Relaxed surfaces of Bi2S3 (Pnma)

Miller indices refer to the conventional cell with roughly a = 11.3 Å, b = 4.0 Å, c = 11.1 Å. A slab's termination, or an adsorbate's site, needn't be the most stable one. Unless it was free, the lattice is the bulk crystal's, which may come from another functional.

A (100) slab (8 Bi and 12 S atoms), relaxed in r2SCAN+D4:
20
Lattice="3.9888 0 0 0 11.0992 0 0 0 25.042" pbc="T T F"
S 2.992 9.035 7.132
Bi 0.997 10.661 7.897
S 0.997 6.098 8.102
S 2.992 1.52 9.096
Bi 2.992 7.326 9.296
Bi 0.997 3.619 9.917
S 0.997 9.692 10.238
S 2.992 4.982 11.085
Bi 2.992 0.391 11.459
S 0.997 2.172 12.132
S 2.992 7.722 12.91
Bi 0.997 5.941 13.583
S 0.997 10.532 13.957
S 2.992 4.142 14.804
Bi 2.992 9.168 15.125
Bi 0.997 1.777 15.746
S 0.997 7.07 15.946
S 2.992 0.548 16.94
Bi 2.992 5.112 17.145
S 0.997 3.486 17.91

A (101) slab (32 Bi and 48 S atoms), relaxed in r2SCAN+D4:
80
Lattice="7.9776 0 0 0 15.9293 0 0 0 31.4081" pbc="T T F"
S 1.009 11.245 8.365
S 4.998 11.245 8.365
S 3.003 15.294 8.496
S 6.992 15.294 8.496
S 3.003 2.966 8.969
S 6.992 2.966 8.969
Bi 1.009 4.626 9.351
Bi 4.998 4.626 9.351
Bi 3.003 12.595 9.481
Bi 6.992 12.595 9.481
Bi 1.009 0.302 10.032
Bi 4.998 0.302 10.032
S 3.003 6.92 10.269
S 6.992 6.92 10.269
Bi 1.009 9.067 10.63
Bi 4.998 9.067 10.63
S 1.009 13.96 11.321
S 4.998 13.96 11.321
S 3.003 10.665 11.586
S 6.992 10.665 11.586
S 1.009 4.267 11.898
S 4.998 4.267 11.898
S 3.003 0.913 12.393
S 6.992 0.913 12.393
Bi 3.003 6.028 12.729
Bi 6.992 6.028 12.729
S 1.009 8.109 13.108
S 4.998 8.109 13.108
Bi 3.003 14.454 13.355
Bi 6.992 14.454 13.355
Bi 3.003 10.069 14.325
Bi 6.992 10.069 14.325
S 1.009 11.863 14.281
S 4.998 11.863 14.281
Bi 1.009 1.908 14.441
Bi 4.998 1.908 14.441
S 1.009 4.804 15.113
S 4.998 4.804 15.113
S 1.009 15.211 15.101
S 4.998 15.211 15.101
S 3.003 1.989 16.257
S 6.992 1.989 16.257
S 3.003 7.511 16.269
S 6.992 7.511 16.269
Bi 3.003 4.885 16.929
Bi 6.992 4.885 16.929
Bi 1.009 12.653 17.045
Bi 4.998 12.653 17.045
S 3.003 10.859 17.089
S 6.992 10.859 17.089
Bi 1.009 8.268 18.015
Bi 4.998 8.268 18.015
S 3.003 14.613 18.262
S 6.992 14.613 18.262
Bi 1.009 0.765 18.641
Bi 4.998 0.765 18.641
S 1.009 5.88 18.977
S 4.998 5.88 18.977
S 3.003 2.526 19.472
S 6.992 2.526 19.472
S 1.009 12.057 19.784
S 4.998 12.057 19.784
S 3.003 8.762 20.05
S 6.992 8.762 20.05
Bi 3.003 13.655 20.74
Bi 6.992 13.655 20.74
S 1.009 15.802 21.101
S 4.998 15.802 21.101
Bi 3.003 6.49 21.338
Bi 6.992 6.49 21.338
Bi 1.009 10.127 21.89
Bi 4.998 10.127 21.89
Bi 3.003 2.166 22.019
Bi 6.992 2.166 22.019
S 1.009 3.826 22.401
S 4.998 3.826 22.401
S 1.009 7.428 22.874
S 4.998 7.428 22.874
S 3.003 11.477 23.005
S 6.992 11.477 23.005

A (013) slab (32 Bi and 48 S atoms), relaxed in r2SCAN+D4:
80
Lattice="11.4258 0 0 0 16.3214 0 0 0 23.8331" pbc="T T F"
S 3.133 7.559 7.333
S 2.579 15.72 7.333
S 6.72 1.865 7.52
S 10.419 10.026 7.52
Bi 1.806 1.856 7.61
S 0.482 4.622 7.578
Bi 11.326 7.542 7.594
Bi 3.907 10.017 7.61
S 5.231 12.783 7.578
Bi 5.813 15.703 7.594
S 10.824 1.224 8.243
S 6.314 9.385 8.243
S 4.046 4.201 8.276
S 8.978 6.606 8.303
S 1.667 12.362 8.276
S 8.161 14.766 8.303
Bi 5.26 6.442 8.448
Bi 0.453 14.603 8.448
Bi 9.718 3.749 8.615
Bi 7.42 11.91 8.615
Bi 5.755 2.564 9.759
Bi 11.384 10.724 9.759
Bi 1.862 4.804 10.028
Bi 3.851 12.964 10.028
S 0.514 7.594 10.13
S 5.198 15.754 10.13
S 2.36 2.166 10.158
S 3.353 10.326 10.158
S 7.052 4.816 10.315
S 10.087 12.977 10.315
S 4.305 7.071 10.779
S 1.407 15.231 10.779
S 10.767 4.114 10.948
Bi 9.449 7.02 10.855
S 6.372 12.275 10.948
Bi 7.69 15.181 10.855
S 8.143 1.437 10.978
S 8.996 9.597 10.978
Bi 0.023 1.194 11.203
Bi 5.69 9.355 11.203
Bi 5.735 5.268 12.63
Bi 11.403 13.429 12.63
S 5.054 2.347 12.885
S 2.43 5.025 12.855
S 0.659 10.508 12.885
S 3.283 13.186 12.855
Bi 1.977 7.602 12.978
Bi 3.736 15.763 12.978
S 7.12 7.552 13.054
S 10.018 15.713 13.054
S 1.339 1.646 13.518
S 4.374 9.806 13.518
S 8.073 4.296 13.675
S 10.911 7.029 13.703
S 9.066 12.457 13.675
S 6.227 15.189 13.703
Bi 7.575 1.658 13.805
Bi 9.564 9.819 13.805
Bi 0.042 3.898 14.074
Bi 5.671 12.059 14.074
Bi 4.006 2.712 15.218
Bi 1.707 10.873 15.218
Bi 10.973 0.019 15.385
Bi 6.166 8.18 15.385
S 2.448 8.017 15.53
S 3.265 16.177 15.53
S 9.759 2.261 15.557
S 5.111 5.237 15.59
S 7.38 10.421 15.557
S 0.602 13.398 15.59
Bi 7.519 4.605 16.224
Bi 0.1 7.081 16.239
Bi 9.62 12.766 16.224
Bi 5.613 15.241 16.239
S 6.195 1.84 16.255
S 1.007 4.596 16.313
S 10.944 10 16.255
S 4.706 12.757 16.313
S 8.292 7.063 16.5
S 8.846 15.224 16.5

A (112) slab (32 Bi and 48 S atoms), relaxed in r2SCAN+D4:
80
Lattice="12.102 0 0 -2.6294 13.4135 0 0 0 27.4105" pbc="T T F"
S -0.561 9.212 7.206
S 0.897 5.975 7.798
Bi -0.629 11.588 8.031
S 11.419 3.313 8.587
S 8.439 13.197 8.589
Bi 1.406 8.286 8.654
S 2.484 1.33 8.794
Bi 9.403 1.655 8.85
S 7.841 4.461 8.935
Bi 10.283 5.598 8.916
S 8.26 8.16 9.115
S 1.632 11.487 9.233
Bi 6.239 6.635 9.405
S 4.741 9.198 9.544
Bi 2.221 4.164 9.569
Bi 6.872 10.788 9.583
S 5.054 12.795 9.858
Bi 4.54 0.665 10.183
S -1.806 11.305 10.387
S 3.003 6.623 10.661
S -0.215 8.235 10.738
Bi 0.619 0.556 10.761
S 4.696 3.535 10.757
S 9.716 1.993 11.42
S 10.112 5.537 11.584
Bi 7.897 3.877 11.804
Bi 8.987 7.982 11.831
Bi 0.418 10.583 11.799
S 1.213 3.433 11.948
S 6.633 6.678 11.965
S 2.987 0.218 12.205
Bi 4.613 9.004 12.158
S 6.977 10.313 12.178
Bi 5.574 13.104 12.364
Bi 1.309 6.427 12.593
S 3.517 11.375 12.756
S 6.422 1.545 12.955
Bi 3.572 3.094 13.103
S 11.599 0.026 13.366
S 1.796 8.762 13.73
S -1.526 10.269 13.68
S 3.403 5.592 14.045
Bi 11.429 2.524 14.308
S 8.579 4.073 14.455
S 8.855 7.656 14.654
Bi -1.04 12.605 14.818
Bi 6.797 5.928 15.047
S -0.088 5.4 15.205
S 5.395 8.718 15.232
Bi 7.759 10.027 15.252
S 5.739 12.353 15.446
S 1.686 2.185 15.463
Bi 7.104 1.741 15.606
Bi -0.149 8.448 15.612
Bi 3.385 11.05 15.58
S 4.889 0.081 15.827
S 5.285 3.625 15.991
Bi 2.281 5.062 16.65
S 10.306 2.083 16.654
S 0.485 10.796 16.672
S 9.369 12.408 16.75
S 2.076 7.727 17.024
Bi 10.461 4.953 17.227
S 7.318 6.236 17.553
Bi 0.678 1.454 17.842
Bi 5.5 8.244 17.828
S 7.631 9.834 17.866
Bi 6.133 12.396 18.005
S -1.362 7.545 18.177
S 4.112 10.872 18.296
Bi 4.718 0.02 18.494
S 7.161 1.157 18.476
Bi 5.598 3.963 18.56
S 0.415 4.288 18.617
S 3.582 2.305 18.824
S 3.933 5.834 18.822
Bi -1.136 10.746 18.756
Bi 0.899 7.443 19.38
S -0.627 13.057 19.612
S 0.83 9.82 20.204

A (011) slab (24 Bi and 36 S atoms), relaxed in r2SCAN+D4:
60
Lattice="11.4258 0 0 0 11.7942 0 0 0 24.8089" pbc="T T F"
S 0.71 3.14 7.144
S 5.003 9.037 7.144
S 4.339 2.194 7.62
S 1.373 8.091 7.62
Bi 9.843 2.226 7.85
Bi 7.296 8.123 7.85
S 3.253 5.467 8.386
S 2.46 11.364 8.386
Bi 0.601 5.542 8.515
Bi 5.111 11.439 8.515
S 9.095 4.45 8.841
S 8.044 10.347 8.841
Bi 5.663 3.82 9.039
Bi 0.05 9.717 9.039
Bi 2.051 1.931 9.366
Bi 3.662 7.828 9.366
S 10.876 1.141 9.922
S 7.129 1.767 9.949
S 6.263 7.038 9.922
S 10.01 7.664 9.949
S 0.599 4.442 11.05
S 5.114 10.339 11.05
S 4.312 3.557 11.242
S 1.401 9.454 11.242
Bi 9.566 3.516 11.385
Bi 7.572 9.413 11.385
S 2.439 0.993 12.098
S 3.274 6.89 12.098
Bi 5.915 1.222 12.177
Bi 11.223 7.119 12.177
Bi 5.51 5.523 12.632
Bi 0.203 11.42 12.632
S 8.987 5.752 12.711
S 8.151 11.649 12.711
Bi 1.86 3.229 13.424
Bi 3.853 9.126 13.424
S 7.114 3.188 13.567
S 10.025 9.085 13.567
S 10.827 2.303 13.759
S 6.312 8.2 13.759
S 4.297 4.978 14.86
S 0.55 5.604 14.887
S 1.416 10.875 14.86
S 5.163 11.501 14.887
Bi 9.374 4.814 15.443
Bi 7.764 10.711 15.443
Bi 5.763 2.925 15.77
Bi 11.376 8.822 15.77
S 2.331 2.295 15.968
S 3.382 8.192 15.968
Bi 10.824 1.203 16.294
Bi 6.314 7.1 16.294
S 8.173 1.278 16.423
S 8.966 7.175 16.423
Bi 1.583 4.519 16.959
Bi 4.13 10.417 16.959
S 7.086 4.551 17.189
S 10.052 10.448 17.189
S 10.716 3.605 17.665
S 6.423 9.502 17.665

A (012) slab (32 Bi and 48 S atoms), relaxed in r2SCAN+D4:
80
Lattice="11.4258 0 0 0 13.6688 0 0 0 27.4607" pbc="T T F"
S 5.239 11.878 7.208
S 2.583 1.203 7.718
S 1.517 11.417 7.777
Bi 5.808 1.145 7.905
Bi 7.479 11.249 8.267
S 8.175 0.068 8.41
Bi 1.878 3.556 8.41
S 6.811 3.555 8.375
Bi 0.373 13.521 8.57
S 10.867 2.934 8.929
S 0.613 6.448 8.85
S 3.24 9.068 9.2
Bi 3.716 11.594 9.391
S 4.177 5.789 9.542
Bi 0.229 9.22 9.451
Bi 9.812 5.441 9.671
S 9.113 8.209 9.947
S 10.173 11.582 10.074
Bi 5.394 7.936 10.225
S 5.214 0.772 10.38
S 6.325 10.975 10.528
Bi 5.772 3.835 10.676
S 1.372 0.121 10.973
S 2.4 3.451 10.984
Bi 7.562 13.594 11.301
Bi 1.965 6.086 11.35
S 7.14 5.967 11.635
S 8.151 2.547 11.74
Bi 0.017 2.284 11.751
S 10.823 5.286 12.05
S 0.579 8.786 12.067
Bi 11.254 11.747 12.432
Bi 9.511 8.03 12.544
S 3.232 11.462 12.505
S 4.32 8.068 12.578
Bi 3.791 0.27 13.12
S 10.024 0.24 13.337
S 9 10.534 13.317
Bi 5.428 10.354 13.436
S 6.264 13.257 13.646
S 5.162 3.039 13.814
Bi 5.998 5.942 14.025
S 1.402 2.387 14.124
S 2.426 5.762 14.143
Bi 7.635 2.358 14.34
S 7.105 8.229 14.883
Bi 1.915 8.266 14.916
Bi 0.172 4.55 15.029
S 8.194 4.834 14.955
S 10.847 7.51 15.393
S 0.603 11.01 15.411
S 3.274 0.081 15.721
Bi 11.409 0.343 15.71
S 4.286 10.329 15.825
Bi 9.461 10.21 16.11
Bi 3.863 2.702 16.16
S 10.054 2.507 16.488
S 9.025 12.845 16.477
Bi 5.654 12.462 16.785
S 5.101 5.321 16.933
S 6.211 1.855 17.081
Bi 6.032 8.36 17.235
S 1.253 4.714 17.387
S 2.313 8.087 17.514
Bi 1.614 10.856 17.79
S 7.249 10.507 17.918
Bi 11.197 7.076 18.01
Bi 7.709 4.702 18.07
S 8.186 7.228 18.261
S 0.558 13.362 18.532
S 10.813 9.848 18.611
Bi 11.053 2.775 18.89
S 3.25 2.559 19.051
S 4.615 12.741 19.085
Bi 9.548 12.74 19.05
Bi 3.947 5.047 19.194
Bi 5.618 1.482 19.555
S 8.842 1.424 19.742
S 9.909 4.879 19.684
S 6.187 4.418 20.252

A (210) slab (32 Bi and 48 S atoms), relaxed in r2SCAN+D4 with the first 32 atoms held:
80
Lattice="11.0992 0 0 0 13.9352 0 0 0 27.4957" pbc="T T F"
Bi 1.932 1.971 11.394
Bi 3.617 8.939 11.394
S 8.962 5.659 11.536
S 7.687 12.627 11.536
S 6.975 2.286 11.614
S 9.673 9.254 11.614
S 4.124 0.231 12.611
S 1.426 7.199 12.611
S 3.412 3.826 12.689
S 2.137 10.794 12.689
Bi 9.167 0.547 12.831
Bi 7.482 7.514 12.831
Bi 10.734 5.022 13.524
Bi 5.915 11.989 13.524
S 0.633 1.826 13.725
S 4.916 8.793 13.725
S 6.183 5.376 13.771
S 10.466 12.344 13.771
Bi 5.185 2.18 13.972
Bi 0.365 9.148 13.972
Bi 3.617 6.655 14.664
Bi 1.932 13.623 14.664
S 8.962 3.376 14.807
S 7.687 10.344 14.807
S 6.975 0.003 14.884
S 9.673 6.97 14.884
S 1.426 4.916 15.882
S 4.124 11.883 15.882
S 3.412 1.542 15.959
S 2.137 8.51 15.959
Bi 7.482 5.231 16.102
Bi 9.167 12.198 16.102
S 10.508 2.772 7.292
S 6.141 9.74 7.292
Bi 10.227 0.141 8.006
Bi 6.422 7.109 8.006
S 7.726 0.903 8.25
Bi 2.087 4.12 8.292
S 6.866 4.393 8.261
S 8.923 7.871 8.25
Bi 3.463 11.087 8.292
S 9.783 11.361 8.261
S 3.528 6.135 9.106
S 2.022 13.103 9.106
S 3.889 2.502 9.22
S 1.66 9.47 9.22
Bi 8.888 3.124 9.275
Bi 7.761 10.092 9.275
Bi 6.023 0.31 10.308
Bi 10.626 7.278 10.308
S 0.665 4.143 10.425
S 4.885 11.111 10.425
Bi 5.16 4.517 10.468
Bi 0.389 11.485 10.468
S 10.588 0.549 10.567
S 6.061 7.516 10.567
S 5.038 6.653 16.928
S 0.511 13.621 16.928
Bi 10.71 2.685 17.027
Bi 5.939 9.652 17.027
S 6.215 3.059 17.071
S 10.434 10.026 17.071
Bi 0.473 6.892 17.188
Bi 5.076 13.859 17.188
Bi 3.338 4.078 18.22
Bi 2.211 11.045 18.22
S 9.439 4.699 18.276
S 7.21 11.667 18.276
S 9.077 1.066 18.39
S 7.572 8.034 18.39
S 1.316 2.809 19.235
Bi 7.637 3.082 19.204
S 2.176 6.299 19.245
S 4.234 9.776 19.235
Bi 9.012 10.05 19.204
S 3.374 13.266 19.245
Bi 0.872 0.093 19.49
Bi 4.677 7.061 19.49
S 4.958 4.43 20.203
S 0.591 11.397 20.203

A (111) slab (24 Bi and 36 S atoms), relaxed in r2SCAN+D4 with the first 24 atoms held:
60
Lattice="11.7942 0 0 1.349 12.0266 0 0 0 24.6488" pbc="T T F"
S 4.878 3.756 10.282
S 10.029 4.629 10.286
S 8.163 1.54 10.796
S 1.52 2.413 10.801
Bi 1.718 9.173 10.866
S 12.119 11.478 11.096
S 4.132 7.419 11.203
S 4.873 0.253 11.36
S 10.775 8.125 11.717
Bi 2.518 4.559 11.884
Bi 10.577 2.751 12.108
Bi 9.777 10.495 12.118
Bi 6.266 2.246 12.541
Bi 8.415 6.528 12.531
Bi 2.531 0.438 12.765
S 7.417 8.898 12.932
S 11.97 4.744 13.289
S 2.266 9.604 13.446
S 6.073 5.546 13.552
S 3.529 2.584 13.848
Bi 4.68 7.851 13.783
S 8.68 3.457 13.853
S 6.814 0.368 14.362
S 0.171 1.241 14.367
S 2.745 3.544 7.2
S 9.625 2.429 7.385
Bi 3.049 10.344 7.495
S 0.506 0.788 7.676
S 6.226 1.452 7.681
S 4.934 8.346 7.675
S 12.522 9.363 7.997
Bi 12.114 3.372 8.53
Bi 3.77 5.482 8.517
Bi 11.356 11.861 8.519
Bi 7.767 3.261 8.868
Bi 4.109 1.595 9.01
Bi 9.816 7.756 9.291
S 8.902 10.099 9.379
S 1.511 5.863 9.717
S 7.468 6.756 9.946
Bi 5.891 8.993 9.936
S 3.617 10.799 9.977
S 2.781 6.225 14.672
Bi 12.301 8.03 14.713
S 10.724 10.267 14.703
S 4.887 11.161 14.931
S 9.29 6.924 15.269
Bi 8.376 9.268 15.358
Bi 0.94 3.402 15.639
Bi 9.076 1.735 15.781
Bi 4.729 1.625 16.119
Bi 6.836 5.163 16.13
Bi 2.628 11.542 16.132
S 5.67 7.661 16.652
S 10.617 3.545 16.968
S 4.543 4.209 16.973
S 1.464 8.678 16.974
Bi 3.349 6.68 17.154
S 7.218 2.568 17.264
S 2.304 1.453 17.449

A (110) slab (24 Bi and 36 S atoms), relaxed in r2SCAN+D4 with the first 24 atoms held:
60
Lattice="11.0992 0 0 0 12.102 0 0 0 26.6725" pbc="T T F"
S 1.426 9.276 11.27
Bi 7.482 9.638 11.396
Bi 1.932 3.913 11.51
S 6.975 4.276 11.637
S 4.916 11.112 11.911
Bi 0.365 11.519 12.053
S 3.412 6.049 12.256
S 7.687 0.794 12.534
Bi 10.734 7.426 12.736
S 6.183 7.834 12.879
S 4.124 2.567 13.153
Bi 9.167 2.93 13.279
Bi 3.617 9.307 13.393
S 9.673 9.67 13.52
S 0.633 4.403 13.794
Bi 5.185 4.811 13.936
S 2.137 11.442 14.139
S 8.962 6.188 14.417
Bi 5.915 0.717 14.619
S 10.466 1.125 14.762
S 1.426 7.961 15.036
Bi 7.482 8.324 15.162
Bi 1.932 2.598 15.276
S 6.975 2.961 15.403
S 11.026 3.41 7.49
S 1.604 10.471 7.525
Bi 1.727 5.24 7.967
Bi 0.46 0.451 8.475
S 7.674 1.97 8.715
S 3.2 7.71 8.78
S 3.783 4.101 9.08
Bi 0.02 8.827 9.115
S 6.244 9.018 9.188
Bi 9.213 3.917 9.346
Bi 3.894 10.164 9.495
S 9.792 10.981 9.677
Bi 4.943 6.316 10.105
S 0.533 5.742 10.158
S 2.158 0.636 10.405
S 9.048 7.605 10.624
Bi 6.094 2.032 10.78
S 10.47 2.421 11.061
S 4.92 9.816 15.612
Bi 0.544 10.205 15.892
S 3.498 4.632 16.049
S 7.708 11.601 16.268
S 6.082 6.495 16.515
Bi 10.492 5.921 16.567
S 4.243 1.256 16.996
Bi 9.443 2.073 17.178
Bi 3.663 8.32 17.326
S 0.695 3.219 17.484
Bi 5.569 3.41 17.557
S 9.332 8.136 17.593
S 8.75 4.527 17.893
S 2.124 10.267 17.958
Bi 6.01 11.785 18.198
Bi 7.276 6.997 18.706
S 7.153 1.766 19.148
S 5.477 8.827 19.183

A (212) slab (32 Bi and 48 S atoms), relaxed in r2SCAN+D4 with the first 26 atoms held:
80
Lattice="13.6688 0 0 4.656 13.1344 0 0 0 27.3704" pbc="T T F"
S 11.202 2.511 11.688
Bi 8.026 12.52 11.915
S 15.271 12.04 11.982
Bi 12.328 12.506 12.638
S 5.082 12.986 12.571
S 4.496 9.381 12.865
Bi 5.806 3.27 13.307
S 13.587 6.936 13.344
S 8.425 4.652 13.43
S 7.917 10.29 13.384
S 3.203 2.446 13.513
Bi 11.368 5.454 13.494
Bi 11.477 0.667 13.693
Bi 15.562 9.627 13.677
Bi 2.001 4.84 13.877
S 4.945 5.643 13.94
S 10.166 7.848 13.858
S 5.453 0.004 13.987
S 13.451 3.358 14.027
Bi 7.563 7.024 14.064
S 8.874 0.914 14.505
Bi 5.698 10.922 14.732
S 12.943 10.442 14.8
S 16.423 11.389 15.388
Bi 10 10.909 15.456
S 15.837 7.783 15.683
S 9.232 12.215 7.208
Bi 6.912 12.692 8.103
S 12.938 12.488 8.302
Bi 6.036 0.37 8.918
S 12.894 0.367 9.144
S 2.819 1.373 9.773
Bi 9.936 0.652 9.928
S 6.806 10.865 10.02
S 10.789 6.129 10.698
S 10.203 11.715 10.736
S 5.572 3.987 10.803
Bi 8.263 4.934 10.816
Bi 13.832 7.214 10.754
S 16.019 8.481 10.801
Bi 4.26 11.163 10.799
Bi 13.883 1.92 10.893
S 12.525 9.436 10.989
S 7.244 7.211 11.1
S 7.796 1.555 11.215
S 2.135 4.899 11.298
Bi 10.123 8.57 11.28
Bi 4.375 6.369 11.376
S 5.56 8.759 16.162
Bi 3.468 1.556 16.275
S 11.425 5.505 16.256
S 0.86 0.847 16.378
Bi 13.064 8.386 16.424
S 6.216 3.096 16.487
Bi 9.265 4.053 16.496
S 7.902 6.398 16.646
Bi 13.357 3.301 16.708
S 7.794 11.632 16.745
Bi 13.727 12.327 16.738
S 11.136 1.881 16.838
S 2.659 4.077 16.867
Bi 5.39 5.574 17.007
S 11.105 12.529 17.281
Bi 16.904 9.629 17.352
S 10.624 8.91 17.61
S 14.134 9.884 18.206
Bi 7.53 9.58 18.401
Bi 0.842 0.01 18.97
S 8.993 4.112 19.049
S 3.826 1.464 19.085
Bi 6.757 2.726 19.057
S 8.651 0.504 19.237
S 16.694 12.508 19.185
Bi 11.179 10.763 19.274
Bi 10.899 1.68 19.429
S 5.342 10.342 19.379
Bi 2.712 3.666 19.454
S 5.421 5.073 19.525
S 13.91 2.636 19.563
S 8.842 10.934 20.199

A (311) slab (32 Bi and 48 S atoms), relaxed in r2SCAN+D4 with the first 33 atoms held:
80
Lattice="11.7942 0 0 4.047 16.0426 0 0 0 27.2351" pbc="T T F"
S 2.869 8.855 11.393
S 6.227 10.288 11.525
S 2.266 3.348 11.612
Bi 12.163 1.473 11.783
S 11.378 11.068 11.917
S 14.668 12.472 11.985
S 9.426 0.156 12.08
Bi 11.113 14.407 12.099
Bi 3.88 6.212 12.275
S 8.771 13.072 12.577
Bi 11.926 8.577 12.714
Bi 7.615 7.931 12.877
S 10.77 3.435 13.014
Bi 3.867 10.295 13.317
S 6.068 0.309 13.511
Bi 8.428 2.101 13.493
S 4.873 4.036 13.607
S 8.163 5.44 13.674
Bi 7.378 15.035 13.808
S 5.481 13.16 13.979
S 13.314 6.22 14.066
S 4.878 7.653 14.198
S 0.917 0.713 14.286
Bi 14.861 14.881 14.456
S 10.029 8.433 14.591
S 13.319 9.837 14.658
Bi 9.764 11.772 14.772
S 12.124 13.564 14.753
Bi 2.531 3.577 14.948
S 7.422 10.438 15.25
Bi 10.577 5.942 15.387
Bi 6.266 5.296 15.551
S 9.421 0.8 15.688
S 7.581 2.558 7.175
S 7.639 9.012 8.099
S 11.51 9.583 8.477
S 4.15 2.216 8.57
Bi 6.002 4.011 8.665
S 4.11 11.328 8.657
Bi 8.425 1.259 9.171
Bi 1.833 4.271 9.201
S 3.743 5.876 9.189
S 10.807 2.682 9.408
Bi 5.484 8.834 9.414
Bi 9.366 10.075 9.741
S 10.193 15.493 9.896
Bi 13.31 10.776 10.004
S 12.139 6.077 10.319
Bi 5.097 12.529 10.62
S 7.262 2.923 10.805
Bi 10.033 4.731 10.769
Bi 4.607 1.36 10.966
S 6.243 6.698 11.002
S 9.553 7.883 11.122
S 6.705 15.613 11.316
Bi 2.433 7.709 15.966
Bi 11.165 15.625 16.126
S 3.487 1.357 16.256
S 8.783 13.723 16.306
S 6.755 2.81 16.35
S 3.951 10.65 16.513
Bi 5.813 12.323 16.524
S 11.91 3.471 16.832
Bi 13.466 12.422 16.9
S 3.591 4.937 16.989
S 15.335 14.208 17.011
S 8.621 6.064 17.185
S 11.993 7.12 17.364
Bi 8.467 9.377 17.411
S 10.704 10.789 17.514
Bi 1.28 1.235 17.626
Bi 4.869 2.995 18.271
S 11.968 14.165 18.356
Bi 8.736 3.839 18.506
Bi 9.574 12.797 18.609
Bi 12.637 4.873 18.925
S 7.339 11.097 18.869
S 2.217 2.396 19.631
S 6.58 4.427 19.716
S 10.481 4.757 20.221

A (211) slab (32 Bi and 48 S atoms), relaxed in r2SCAN+D4 with the first 29 atoms held:
80
Lattice="11.7942 0 0 2.698 13.6716 0 0 0 27.8524" pbc="T T F"
Bi 6.029 6.469 11.76
S 3.615 8.25 11.891
Bi 13.275 13.593 11.949
Bi 5.229 11.189 11.981
Bi 2.518 1.725 12.204
Bi 8.964 12.992 12.236
S 4.132 4.664 12.294
Bi 1.718 6.445 12.425
S 10.775 5.211 12.974
S 12.119 8.61 13.249
Bi 8.415 3.458 13.343
S 9.512 10.705 13.504
S 11.97 1.537 13.61
S 6.227 12.978 13.586
S 6.222 9.315 13.713
S 2.869 11.546 13.737
S 8.68 0.148 13.818
Bi 9.777 7.395 13.979
S 6.073 2.243 14.073
S 7.417 5.641 14.348
Bi 4.68 4.408 14.897
S 2.266 6.188 15.028
Bi 3.88 9.127 15.118
Bi 11.926 11.532 15.086
Bi 3.867 13.335 15.341
S 2.783 2.603 15.431
Bi 7.615 10.931 15.373
Bi 12.163 4.383 15.562
S 9.426 3.15 16.111
S 8.985 13.153 7.339
S 2.672 1.8 7.393
S 10.141 0.112 7.605
S 8.882 6.067 7.725
Bi 7.444 8.011 8.628
Bi 6.81 13.198 8.638
Bi 7.999 0.837 8.775
Bi 11.901 1.626 8.844
Bi 3.679 3.401 9.03
S 5.234 10.148 9.12
S 5.462 6.47 9.195
Bi 3.222 8.699 9.342
S 12.188 7.147 9.879
Bi 9.8 5.533 10.058
S 13.527 10.69 10.065
S 4.837 1.424 10.345
S 1.55 3.634 10.51
S 10.894 12.597 10.522
S 4.111 13.64 10.545
S 7.583 11.461 10.641
S 10.031 2.166 10.752
Bi 11.428 9.425 10.771
S 7.445 4.274 11.038
S 8.649 7.731 10.989
S 10.757 6.613 16.346
Bi 7.069 1.363 16.367
S 8.05 8.626 16.657
S 13.276 13.055 16.775
S 4.809 7.157 16.881
S 4.914 10.845 16.861
S 9.968 11.799 16.936
Bi 8.453 5.45 17.048
S 13.265 9.409 16.962
S 4.708 0.229 17.185
S 6.104 3.602 17.521
Bi 3.11 2.276 18.13
S 12.638 4.288 18.176
Bi 2.538 7.334 18.177
S 1.21 0.671 18.389
Bi 6.062 9.068 18.449
Bi 10.736 2.507 18.456
Bi 10.179 9.753 18.55
Bi 13.984 11.223 18.736
S 8.118 1.093 19.294
S 9.277 4.555 19.508
Bi 8.573 13.254 19.473
S 3.521 8.852 19.921
S 8.096 10.356 19.915
Bi 6.877 3.186 19.975
S 11.8 11.156 20.051
S 4.658 1.549 20.581
